Relaxed crystal structures

La2SiC (P21/m), relaxed in r2SCAN:
{"group": "P2_1/m", "cell": {"a": 6.636, "b": 3.892, "c": 8.06, "beta": 106.06}, "sites": [["La", "2e", 0.3543, 0.75, 0.3088], ["La", "2e", 0.8658, 0.25, 0.3102], ["Si", "2e", 0.1064, 0.25, 0.0028], ["C", "2e", 0.2465, 0.25, 0.4974]]}

La2SiC (I-42d), relaxed in r2SCAN:
{"group": "I-42d", "cell": {"a": 9.009, "c": 9.398}, "sites": [["La", "16e", 0.0687, 0.1958, 0.3079], ["Si", "8d", 0.3686, 0.25, 0.125], ["C", "8c", 0, 0, 0.0698]]}

Th2SiC (P63/mmc), relaxed in r2SCAN:
{"group": "P6_3/mmc", "cell": {"a": 3.801, "c": 14.874}, "sites": [["Th", "4f", "1/3", "2/3", 0.5991], ["Si", "2c", "1/3", "2/3", 0.25], ["C", "2a", 0, 0, 0]]}
